Relaxed structures from a DFT study of these cases:
- Al vacancy in Pd2Al3 (P-3m1)
- Pd vacancy in Pd2Al3 (P-3m1)
- Al on Pd's site in Pd2Al3 (P-3m1)
- Pd on Al's site in Pd2Al3 (P-3m1)
- interstitial Al in Pd2Al3 (P-3m1)
- interstitial Pd in Pd2Al3 (P-3m1)

They can include metastable forms and reference structures, such as a clean host or a free molecule. Learned potentials proposed many of the starting structures, and made any amorphous part.

A periodic cell (Al82Pd53), relaxed in r2SCAN:
135
Lattice="12.6537 0 0 -6.3269 10.9584 0 0 0 15.4867" pbc="T T T"
Al 6.327 3.649 0.014
Al -4.213 7.309 0.014
Al 4.214 7.309 0.014
Al 0 2.436 0.723
Pd 4.216 2.435 0.814
Pd 8.438 2.435 0.814
Pd -2.107 6.088 0.814
Pd 2.107 6.088 0.814
Pd 6.327 6.089 0.814
Pd -4.218 9.744 0.814
Pd 0 9.742 0.812
Pd 4.218 9.744 0.814
Al 6.327 1.21 1.829
Al 4.223 4.874 1.83
Al 8.431 4.874 1.83
Al -2.102 8.528 1.829
Al 2.102 8.528 1.829
Al 6.327 8.518 1.83
Al 2.214 1.158 1.863
Al 10.44 1.158 1.864
Al 0 4.992 1.864
Al 4.241 2.453 3.345
Al 8.413 2.453 3.345
Al -2.135 6.1 3.345
Al 2.135 6.1 3.345
Al 6.327 6.089 3.339
Al -4.221 9.713 3.345
Al 0 9.742 3.338
Al 4.221 9.713 3.345
Al 0 2.436 3.357
Pd 2.1 1.224 4.343
Pd 10.554 1.224 4.343
Pd 0 4.86 4.343
Pd 6.327 1.218 4.354
Pd 4.219 4.872 4.354
Pd 8.434 4.872 4.354
Pd -2.109 8.524 4.354
Pd 2.109 8.524 4.354
Pd 6.327 8.522 4.354
Al 4.215 0.002 5.16
Al 8.438 0.002 5.16
Al 2.113 3.656 5.181
Al 6.327 3.655 5.176
Al 10.541 3.656 5.181
Al -4.219 7.306 5.176
Al 0 7.304 5.16
Al 4.219 7.306 5.176
Al 6.327 10.954 5.181
Pd 0 2.436 5.983
Pd 4.215 2.433 5.974
Pd 8.439 2.433 5.974
Pd -2.105 6.087 5.974
Pd 2.105 6.087 5.974
Pd 6.327 6.089 5.977
Pd -4.217 9.746 5.974
Pd 0 9.742 5.974
Pd 4.217 9.746 5.974
Al 2.111 1.217 6.992
Al 6.327 1.215 6.992
Al 10.543 1.217 6.992
Al 0 4.873 6.992
Al 4.216 4.87 6.993
Al 8.438 4.87 6.993
Al -2.106 8.526 6.992
Al 2.106 8.526 6.992
Al 6.327 8.526 6.993
Al 0 2.436 8.493
Al 4.217 2.435 8.499
Al 8.436 2.435 8.499
Al -2.107 6.089 8.499
Al 2.108 6.089 8.499
Al 6.327 6.089 8.495
Al -4.217 9.743 8.499
Al 0 9.742 8.498
Al 4.217 9.743 8.499
Pd 2.112 1.217 9.513
Pd 6.327 1.22 9.516
Pd 10.542 1.217 9.513
Pd 0 4.875 9.513
Pd 4.215 4.87 9.513
Pd 8.439 4.87 9.513
Pd -2.11 8.523 9.516
Pd 2.11 8.523 9.516
Pd 6.327 8.527 9.513
Al 4.218 0.001 10.316
Al 8.435 0.001 10.316
Al -2.11 3.655 10.321
Al 2.111 3.655 10.321
Al 6.327 3.652 10.324
Al -4.216 7.307 10.324
Al 0 7.307 10.316
Al 4.216 7.307 10.324
Al -6.327 10.957 10.321
Pd 0 2.436 11.104
Pd 4.215 2.433 11.144
Pd 8.439 2.433 11.144
Pd -2.104 6.088 11.144
Pd 2.105 6.088 11.144
Pd 6.327 6.089 11.12
Pd -4.216 9.746 11.144
Pd 0 9.742 11.137
Pd 4.217 9.746 11.144
Al 6.327 1.212 12.148
Al 4.218 4.871 12.143
Al 8.436 4.871 12.143
Al -2.103 8.527 12.148
Al 2.103 8.527 12.148
Al 6.327 8.524 12.143
Al 2.12 1.212 12.159
Al 10.534 1.212 12.159
Al 0 4.884 12.159
Al 0 2.436 13.551
Al 6.327 6.089 13.634
Al 4.233 2.432 13.659
Al 8.421 2.432 13.659
Al -2.113 6.104 13.659
Al 2.114 6.104 13.659
Al -4.207 9.73 13.66
Al 0 9.742 13.658
Al 4.207 9.73 13.66
Pd 6.327 1.217 14.673
Pd 2.03 1.264 14.738
Pd 10.624 1.264 14.738
Pd 0 4.78 14.738
Pd 4.254 4.892 14.662
Pd 8.401 4.892 14.662
Pd -2.108 8.525 14.672
Pd 2.108 8.525 14.672
Pd 6.327 8.483 14.662
Al 2.205 3.709 15.367
Al 10.449 3.709 15.367
Al 6.327 10.849 15.367
Al 4.216 0.002 15.468
Al 8.438 0.002 15.468
Al 0 7.304 15.468

A periodic cell (Al80Pd55), relaxed in r2SCAN:
135
Lattice="12.6537 0 0 -6.3269 10.9584 0 0 0 15.4867" pbc="T T T"
Al 4.211 0.005 0.028
Al 8.442 0.005 0.028
Al 6.327 3.648 0.015
Al -4.213 7.31 0.015
Al 0 7.299 0.027
Al 4.212 7.31 0.015
Pd 0 2.436 0.582
Pd 4.203 2.438 0.816
Pd 8.45 2.438 0.816
Pd -2.103 6.076 0.816
Pd 2.103 6.076 0.816
Pd 6.327 6.089 0.819
Pd 0 9.742 0.815
Pd -4.227 9.754 0.816
Pd 4.226 9.754 0.816
Al 6.326 1.223 1.828
Al 4.207 4.865 1.834
Al 8.446 4.865 1.834
Al -2.113 8.522 1.828
Al 2.113 8.522 1.828
Al 6.326 8.536 1.834
Al 1.958 1.306 1.876
Al 10.695 1.306 1.876
Al 0 4.697 1.876
Pd 0 2.436 3.263
Al 4.221 2.418 3.329
Al 8.432 2.418 3.329
Al -2.095 6.102 3.329
Al 2.095 6.102 3.329
Al 6.327 6.089 3.336
Al -4.2 9.748 3.329
Al 0 9.742 3.335
Al 4.2 9.748 3.329
Pd 2.209 1.161 4.398
Pd 6.327 1.215 4.35
Pd 10.445 1.161 4.398
Pd 4.206 4.865 4.351
Pd 8.446 4.865 4.351
Pd 0 4.987 4.398
Pd -2.106 8.526 4.35
Pd 2.106 8.526 4.35
Pd 6.327 8.537 4.351
Al 0 0.075 5.001
Al -2.045 3.617 5.002
Al 2.044 3.617 5.002
Al 6.327 3.656 5.163
Al 0 7.324 5.203
Al 4.22 7.306 5.163
Al 8.434 7.306 5.163
Al -2.094 10.951 5.202
Al 2.093 10.951 5.203
Pd 0 2.436 6.027
Pd 4.22 2.454 5.984
Pd 8.433 2.454 5.984
Pd -2.126 6.083 5.984
Pd 2.125 6.083 5.984
Pd 6.326 6.089 5.967
Pd -4.232 9.731 5.984
Pd 0 9.742 5.986
Pd 4.231 9.731 5.984
Al 2.095 1.226 6.999
Al 6.327 1.236 6.992
Al 10.557 1.226 6.999
Al 0 4.856 6.999
Al 4.21 4.867 6.988
Al 8.443 4.867 6.988
Al -2.124 8.516 6.992
Al 2.124 8.516 6.992
Al 6.327 8.533 6.988
Al 0 2.436 8.5
Al 4.215 2.435 8.496
Al 8.438 2.435 8.496
Al -2.107 6.087 8.496
Al 2.106 6.087 8.496
Al 6.327 6.089 8.489
Al -4.219 9.745 8.496
Al 0 9.742 8.499
Al 4.218 9.745 8.496
Pd 2.114 1.215 9.518
Pd 6.327 1.216 9.515
Pd 10.539 1.215 9.518
Pd 0 4.878 9.518
Pd 4.218 4.872 9.513
Pd 8.435 4.872 9.513
Pd -2.107 8.525 9.515
Pd 2.107 8.525 9.515
Pd 6.327 8.524 9.513
Al 0 0.001 10.324
Al 4.218 0.001 10.324
Al 8.436 0.001 10.324
Al -2.11 3.654 10.324
Al 2.109 3.654 10.324
Al 6.327 3.655 10.32
Al -4.219 7.306 10.319
Al 0 7.307 10.324
Al 4.219 7.306 10.32
Pd 0 2.436 11.119
Pd 4.223 2.439 11.136
Pd 8.43 2.439 11.136
Pd -2.114 6.092 11.136
Pd 2.114 6.092 11.136
Pd 6.327 6.089 11.136
Pd -4.218 9.736 11.136
Pd 0 9.742 11.143
Pd 4.217 9.736 11.136
Al 2.119 1.213 12.146
Al 10.534 1.213 12.146
Al 0 4.883 12.146
Al 6.327 1.218 12.156
Al 4.217 4.871 12.154
Al 8.436 4.871 12.154
Al -2.109 8.525 12.156
Al 2.108 8.525 12.156
Al 6.327 8.525 12.154
Al 0 2.436 13.598
Al 4.225 2.431 13.659
Al 8.428 2.431 13.659
Al -2.108 6.098 13.659
Al 2.108 6.098 13.659
Al 6.327 6.089 13.658
Al -4.21 9.738 13.659
Al 0 9.742 13.666
Al 4.209 9.738 13.659
Pd 2.141 1.2 14.653
Pd 6.327 1.218 14.683
Pd 10.512 1.2 14.653
Pd 0 4.909 14.653
Pd 4.226 4.876 14.672
Pd 8.427 4.876 14.672
Pd -2.109 8.525 14.683
Pd 2.108 8.524 14.683
Pd 6.326 8.514 14.672
Al 2.115 3.658 15.446
Al 10.538 3.658 15.445
Al 6.327 10.952 15.445

A periodic cell (Al80Pd55), relaxed in r2SCAN:
135
Lattice="12.6537 0 0 -6.3269 10.9584 0 0 0 15.4867" pbc="T T T"
Al -2.113 3.668 0.013
Al 2.113 3.668 0.013
Al 6.327 3.653 0.014
Al -4.207 7.295 0.013
Al 4.207 7.295 0.013
Al -2.094 10.955 0.013
Al 2.094 10.955 0.013
Pd 4.234 2.445 0.835
Pd 8.42 2.445 0.835
Pd 0 2.483 0.836
Pd -2.106 6.09 0.819
Pd 2.105 6.09 0.819
Pd 6.327 6.07 0.835
Pd -4.177 9.717 0.836
Pd 0 9.737 0.819
Pd 4.176 9.717 0.836
Al 2.043 1.18 1.789
Al 6.327 1.227 1.839
Al 10.61 1.18 1.789
Al 0 4.86 1.831
Al 4.226 4.866 1.839
Al 8.428 4.866 1.839
Al -2.118 8.529 1.831
Al 2.118 8.529 1.831
Al 6.327 8.599 1.789
Al 0 2.443 3.34
Al 4.2 2.425 3.333
Al 8.454 2.425 3.333
Al -2.106 6.09 3.336
Al 2.106 6.09 3.336
Al 6.327 6.109 3.333
Al -4.212 9.737 3.34
Al 0 9.738 3.336
Al 4.211 9.737 3.34
Pd 2.104 1.215 4.34
Pd 10.549 1.215 4.34
Pd 6.327 8.529 4.34
Pd 6.327 1.213 4.357
Pd 0 4.876 4.359
Pd 4.214 4.873 4.357
Pd 8.44 4.873 4.357
Pd -2.104 8.521 4.359
Pd 2.104 8.521 4.359
Al 6.327 3.653 5.145
Al 0 0 5.167
Al 4.216 0 5.162
Al 8.438 0 5.162
Al -2.107 3.652 5.162
Al 2.107 3.652 5.162
Al -4.219 7.308 5.162
Al 0 7.306 5.17
Al 4.218 7.308 5.162
Pd 0 2.435 5.977
Pd 4.216 2.435 5.973
Pd 8.437 2.435 5.973
Pd -2.108 6.089 5.981
Pd 2.108 6.089 5.981
Pd 6.327 6.09 5.973
Pd -4.218 9.741 5.977
Pd 0 9.74 5.981
Pd 4.218 9.741 5.977
Al 2.105 1.216 6.987
Al 6.327 1.216 6.988
Al 10.548 1.216 6.987
Al 0 4.866 6.996
Al 4.216 4.872 6.988
Al 8.437 4.872 6.988
Al -2.113 8.526 6.996
Al 2.113 8.526 6.996
Al 6.327 8.528 6.987
Al 0 2.431 8.503
Al 4.213 2.433 8.49
Al 8.44 2.433 8.49
Al -2.106 6.091 8.5
Al 2.105 6.091 8.5
Al 6.327 6.093 8.49
Al -4.222 9.744 8.503
Al 0 9.737 8.5
Al 4.222 9.744 8.503
Pd 2.109 1.218 9.513
Pd 6.327 1.213 9.502
Pd 10.545 1.218 9.513
Pd 0 4.868 9.519
Pd 4.214 4.873 9.502
Pd 8.44 4.873 9.502
Pd -2.112 8.525 9.519
Pd 2.111 8.525 9.519
Pd 6.327 8.524 9.513
Al 0 0 10.336
Al 4.216 0 10.325
Al 8.437 0 10.325
Al -2.108 3.652 10.325
Al 2.107 3.652 10.325
Al 6.327 3.653 10.303
Al -4.218 7.308 10.325
Al 0 7.306 10.348
Al 4.218 7.308 10.325
Pd 4.229 2.442 11.118
Pd 8.424 2.442 11.118
Pd -2.111 6.088 11.138
Pd 2.11 6.088 11.138
Pd 6.327 6.075 11.118
Pd 0 9.743 11.138
Pd 0 2.429 11.154
Pd -4.224 9.745 11.154
Pd 4.223 9.745 11.154
Al 2.135 1.233 12.144
Al 6.327 1.216 12.147
Al 10.518 1.233 12.144
Al 4.216 4.872 12.147
Al 8.438 4.872 12.147
Al 6.327 8.493 12.144
Al 0 4.841 12.166
Al -2.135 8.538 12.166
Al 2.134 8.538 12.166
Al 4.252 2.455 13.647
Al 8.402 2.455 13.647
Al 6.327 6.049 13.647
Al 0 2.317 13.703
Al -2.102 6.092 13.657
Al 2.102 6.092 13.657
Al 0 9.733 13.657
Al -4.321 9.8 13.703
Al 4.32 9.8 13.703
Pd 2.245 1.296 14.647
Pd 10.409 1.296 14.647
Pd 6.327 8.367 14.647
Pd 6.327 1.222 14.673
Pd 0 4.873 14.668
Pd 4.221 4.869 14.673
Pd 8.433 4.869 14.673
Pd -2.107 8.523 14.668
Pd 2.107 8.523 14.668
Pd 0 0 15.183
Al 0 7.306 15.483

A periodic cell (Al82Pd54), relaxed in r2SCAN:
136
Lattice="12.6537 0 0 -6.3269 10.9584 0 0 0 15.4867" pbc="T T T"
Al 6.336 3.647 0.012
Al 4.216 7.318 0.012
Al 0.058 2.47 0.746
Pd 4.213 2.441 0.809
Pd 8.45 2.436 0.815
Pd -2.119 6.096 0.809
Pd 2.11 6.082 0.809
Pd 6.336 6.094 0.81
Pd -4.218 9.729 0.809
Pd 0.006 9.745 0.807
Pd 4.225 9.754 0.815
Al 2.245 1.067 1.849
Al 6.33 1.213 1.824
Al 10.495 1.19 1.849
Al 4.282 4.909 1.808
Al 8.429 4.876 1.832
Al -0.063 5.065 1.849
Al -2.101 8.529 1.828
Al 2.105 8.53 1.824
Al 6.328 8.516 1.832
Pd 2.024 3.605 2.472
Al 8.416 2.446 3.342
Al 6.325 6.088 3.342
Al 0 9.742 3.334
Al 4.216 9.72 3.342
Al -0.083 2.389 3.395
Al 4.293 2.425 3.36
Al -2.146 6.101 3.351
Al 2.137 6.16 3.359
Al -4.226 9.704 3.351
Pd 2.097 1.227 4.347
Pd 0.001 4.857 4.347
Pd 4.203 4.863 4.347
Pd 6.331 1.213 4.356
Pd 10.533 1.212 4.353
Pd 8.43 4.871 4.357
Pd -2.113 8.522 4.356
Pd 2.106 8.531 4.356
Pd 6.324 8.52 4.357
Al 6.323 3.657 5.177
Al 10.535 3.658 5.186
Al -0.006 7.302 5.157
Al 4.219 7.302 5.177
Al 8.432 7.305 5.166
Al 6.326 10.95 5.186
Al -2.116 10.957 5.157
Al 2.104 10.957 5.18
Al 2.106 3.652 5.257
Pd -0.013 2.429 5.999
Pd 4.22 2.429 5.983
Pd 8.434 2.433 5.976
Pd -2.114 6.091 5.979
Pd 2.103 6.095 5.983
Pd 6.33 6.091 5.979
Pd -4.219 9.737 5.979
Pd -0.004 9.74 5.974
Pd 4.214 9.743 5.976
Al 2.108 1.211 6.997
Al 6.331 1.211 6.997
Al 10.532 1.212 7.002
Al -0.007 4.875 6.997
Al 4.22 4.873 6.994
Al 8.436 4.865 6.993
Al -2.103 8.528 6.992
Al 2.104 8.532 6.997
Al 6.321 8.528 6.993
Al -0.001 2.436 8.503
Al 4.217 2.435 8.502
Al 8.434 2.436 8.501
Al -2.108 6.089 8.499
Al 2.107 6.089 8.502
Al 6.326 6.089 8.493
Al -4.218 9.743 8.499
Al -0.001 9.741 8.499
Al 4.216 9.741 8.501
Pd 2.112 1.218 9.514
Pd 6.326 1.219 9.519
Pd 10.54 1.216 9.519
Pd 0.001 4.875 9.514
Pd 4.216 4.87 9.511
Pd 8.438 4.871 9.509
Pd -2.11 8.524 9.512
Pd 2.109 8.524 9.519
Pd 6.327 8.526 9.509
Al 4.219 0 10.317
Al 8.435 0.001 10.312
Al -2.111 3.655 10.32
Al 2.111 3.655 10.323
Al 6.328 3.653 10.322
Al -4.216 7.308 10.323
Al 0 7.308 10.317
Al 4.217 7.308 10.322
Al -6.327 10.957 10.32
Pd 0 2.436 11.112
Pd 4.216 2.434 11.142
Pd 8.438 2.434 11.143
Pd -2.106 6.088 11.137
Pd 2.106 6.089 11.142
Pd 6.33 6.091 11.116
Pd -4.217 9.745 11.137
Pd 0.001 9.742 11.14
Pd 4.217 9.744 11.143
Al 6.33 1.214 12.147
Al 4.223 4.874 12.136
Al 8.438 4.871 12.141
Al -2.105 8.527 12.144
Al 2.106 8.53 12.147
Al 6.327 8.527 12.141
Al 2.119 1.212 12.154
Al 10.531 1.211 12.155
Al 0 4.883 12.154
Al -0.011 2.43 13.569
Al 6.344 6.099 13.629
Al 4.247 2.428 13.652
Al 8.427 2.437 13.658
Al -2.118 6.105 13.651
Al 2.116 6.118 13.652
Al -4.209 9.726 13.651
Al -0.002 9.741 13.657
Al 4.214 9.734 13.658
Pd 4.271 4.902 14.647
Pd 2.045 1.248 14.715
Pd 6.338 1.216 14.671
Pd 10.599 1.25 14.712
Pd -0.006 4.801 14.715
Pd 8.413 4.886 14.663
Pd -2.106 8.526 14.668
Pd 2.113 8.535 14.671
Pd 6.328 8.497 14.663
Al 2.209 3.711 15.254
Al 10.475 3.694 15.394
Al 6.327 10.878 15.393
Al 4.224 0.001 15.459
Al 8.443 0.005 15.479
Al -4.214 7.309 15.478
Al 0.003 7.312 15.459

A periodic cell (Al81Pd55), relaxed in r2SCAN:
136
Lattice="12.6537 0 0 -6.3269 10.9584 0 0 0 15.4867" pbc="T T T"
Al -2.106 3.658 -0.002
Al 2.106 3.658 -0.002
Al -4.213 7.307 -0.002
Al 0 7.307 0.015
Al 4.213 7.307 -0.001
Al -2.107 10.955 -0.001
Al 2.107 10.955 -0.001
Pd 0 2.422 0.812
Pd 4.225 2.441 0.808
Pd 8.428 2.441 0.808
Pd -2.107 6.09 0.809
Pd 2.107 6.09 0.809
Pd 6.327 6.08 0.808
Pd -4.23 9.749 0.812
Pd 0 9.739 0.809
Pd 4.23 9.749 0.812
Al 6.327 1.219 1.83
Al 2.183 1.261 1.807
Al 10.471 1.261 1.807
Al 0 4.873 1.823
Al 4.219 4.871 1.83
Al 8.435 4.871 1.83
Al 6.327 8.439 1.807
Al -2.108 8.524 1.823
Al 2.108 8.524 1.823
Pd 0 0.001 2.581
Al 4.219 2.437 3.34
Al 8.435 2.437 3.34
Al -2.108 6.089 3.332
Al 2.108 6.089 3.332
Al 6.327 6.088 3.34
Al 0 9.741 3.332
Al 0 2.521 3.355
Al -4.144 9.699 3.355
Al 4.144 9.699 3.355
Pd 2.097 1.211 4.35
Pd 6.327 1.221 4.354
Pd 10.557 1.211 4.35
Pd 0 4.88 4.354
Pd 4.22 4.87 4.353
Pd 8.434 4.87 4.353
Pd -2.101 8.52 4.354
Pd 2.101 8.52 4.354
Pd 6.327 8.538 4.35
Al 6.327 3.654 5.147
Al 4.22 0.005 5.163
Al 8.434 0.005 5.164
Al 2.114 3.653 5.163
Al 10.54 3.653 5.164
Al 0 7.306 5.177
Al 4.221 7.303 5.163
Al 8.433 7.303 5.163
Al 0 0.001 5.287
Pd 0 2.449 5.988
Pd 4.224 2.439 5.977
Pd 8.43 2.439 5.977
Pd -2.107 6.09 5.975
Pd 2.107 6.09 5.975
Pd 6.327 6.082 5.977
Pd -4.206 9.735 5.988
Pd 0 9.74 5.975
Pd 4.206 9.735 5.988
Al 2.118 1.223 6.996
Al 6.327 1.211 6.99
Al 10.536 1.223 6.996
Al 0 4.882 6.999
Al 4.212 4.875 6.99
Al 8.442 4.875 6.99
Al -2.1 8.519 6.999
Al 2.1 8.519 6.999
Al 6.327 8.514 6.996
Al 0 2.437 8.504
Al 4.218 2.436 8.496
Al 8.436 2.436 8.496
Al -2.109 6.089 8.5
Al 2.109 6.089 8.5
Al 6.327 6.089 8.496
Al -4.217 9.741 8.504
Al 0 9.742 8.5
Al 4.217 9.741 8.504
Pd 2.109 1.219 9.512
Pd 6.327 1.219 9.508
Pd 10.545 1.219 9.512
Pd 0 4.872 9.519
Pd 4.218 4.871 9.508
Pd 8.435 4.871 9.508
Pd -2.108 8.524 9.519
Pd 2.108 8.524 9.519
Pd 6.327 8.524 9.512
Al 0 0.001 10.324
Al 4.219 0.001 10.324
Al 8.435 0.001 10.324
Al -2.109 3.654 10.324
Al 2.109 3.654 10.324
Al 6.327 3.654 10.328
Al -4.218 7.306 10.324
Al 0 7.306 10.321
Al 4.217 7.306 10.324
Pd 0 2.436 11.136
Pd 4.219 2.437 11.13
Pd 8.435 2.437 11.13
Pd -2.108 6.089 11.141
Pd 2.108 6.089 11.141
Pd 6.327 6.088 11.13
Pd -4.218 9.742 11.136
Pd 0 9.741 11.141
Pd 4.218 9.742 11.136
Al 2.11 1.219 12.145
Al 6.327 1.218 12.149
Al 10.544 1.219 12.145
Al 4.218 4.871 12.149
Al 8.436 4.871 12.149
Al 6.327 8.523 12.145
Al 0 4.871 12.153
Al -2.109 8.524 12.153
Al 2.109 8.524 12.153
Al 4.227 2.441 13.65
Al 8.427 2.441 13.65
Al 6.327 6.078 13.65
Al 0 2.446 13.653
Al -2.115 6.085 13.658
Al 2.115 6.085 13.658
Al -4.209 9.737 13.653
Al 0 9.749 13.658
Al 4.209 9.737 13.653
Pd 2.12 1.225 14.661
Pd 6.327 1.221 14.673
Pd 10.533 1.225 14.661
Pd 0 4.878 14.671
Pd 4.22 4.87 14.673
Pd 8.434 4.87 14.673
Pd -2.103 8.521 14.671
Pd 2.103 8.521 14.671
Pd 6.327 8.511 14.661
Al 0 0.001 15.362
Al 6.327 3.654 15.472
